Relaxed structures: Pm-3m TmMg(110) on Fm-3m CoSi2(110)

2 cells of TmMg(110) on 2 of CoSi2(110), with [1-1-1] along [1-1-2]; the film is strained by +0.5% and +0.5% in the plane and −0.1% along its normal. The learned potential PET-MAD placed the film on the substrate, for up to three pairs of terminations. DFT then relaxed up to 6 Å on each side of the interface, with the rest of the substrate held and the rest of the film rigid, and the same atoms of each slab alone.

The interface (14 Co, 10 Mg, 28 Si and 10 Tm atoms), relaxed in r2SCAN+rVV10:
62
Lattice="3.7533 5.3079 0 -3.7533 5.3079 0 0 0 38.4" pbc="T T F"
Si -1.88 4.032 7.241
Si 1.873 4.032 7.241
Co -0.005 5.311 7.177
Co 3.749 5.311 7.177
Si -1.879 6.587 7.246
Si 1.874 6.587 7.246
Si 0 1.322 9.02
Co -1.877 2.657 9.047
Co 1.876 2.656 9.047
Si 0 3.993 9.021
Si 0 6.63 9.02
Si 0 9.3 9.021
Si -1.877 3.987 10.922
Si 1.876 3.986 10.922
Co -0.002 5.309 10.888
Co 3.751 5.308 10.888
Si -1.877 6.635 10.921
Si 1.876 6.635 10.921
Si 0 1.327 12.771
Co -1.877 2.654 12.771
Co 1.877 2.654 12.771
Si 0 3.981 12.771
Si 0 6.635 12.771
Si 0 9.289 12.771
Si -1.876 3.986 14.646
Si 1.877 3.986 14.646
Si -1.876 6.63 14.645
Si 1.877 6.63 14.645
Co 0 0 14.663
Co 0 5.308 14.663
Co -1.876 2.653 16.512
Co -1.875 7.961 16.512
Si 0.001 1.295 16.552
Si 0.001 4.011 16.552
Si 0.001 6.603 16.552
Si 0.001 9.32 16.552
Si -1.875 3.976 18.352
Si 1.878 3.976 18.352
Si -1.875 6.638 18.352
Si 1.878 6.638 18.352
Co -3.752 5.307 18.527
Co 0.002 5.307 18.527
Tm 0.002 2.653 20.221
Tm 0.002 7.96 20.223
Mg -1.876 5.306 20.651
Mg 1.88 5.306 20.651
Mg -1.876 7.949 22.997
Mg 1.88 7.949 22.998
Tm 0.002 5.295 23.209
Tm 0.002 10.601 23.21
Tm 0.003 2.64 25.767
Mg -1.874 5.294 25.767
Mg 1.879 5.294 25.767
Tm 0.003 7.948 25.767
Mg -1.874 7.948 28.417
Mg 1.879 7.948 28.417
Tm -0.002 5.293 28.5
Tm -0.002 10.601 28.5
Tm 0.002 2.63 31.034
Tm 0.002 7.938 31.034
Mg -1.876 5.285 31.187
Mg 1.878 5.285 31.187

The strained slab of Pm-3m TmMg(110) alone (10 Mg and 10 Tm atoms), relaxed in r2SCAN+rVV10:
20
Lattice="3.7533 5.3079 0 -3.7533 5.3079 0 0 0 24" pbc="T T F"
Mg -1.877 5.266 6.604
Mg 1.887 5.266 6.605
Tm 0.006 2.615 6.901
Tm 0.005 7.915 6.902
Tm 0.004 5.266 9.255
Tm 0.006 10.568 9.258
Mg -1.874 7.917 9.435
Mg 1.884 7.916 9.434
Tm 0.005 2.635 11.992
Mg -1.871 5.289 11.992
Mg 1.882 5.289 11.992
Tm 0.005 7.943 11.992
Mg -1.871 7.944 14.642
Mg 1.882 7.944 14.642
Tm 0.001 5.288 14.725
Tm 0.001 10.596 14.725
Tm 0.004 2.625 17.259
Tm 0.004 7.933 17.259
Mg -1.873 5.28 17.412
Mg 1.88 5.28 17.412
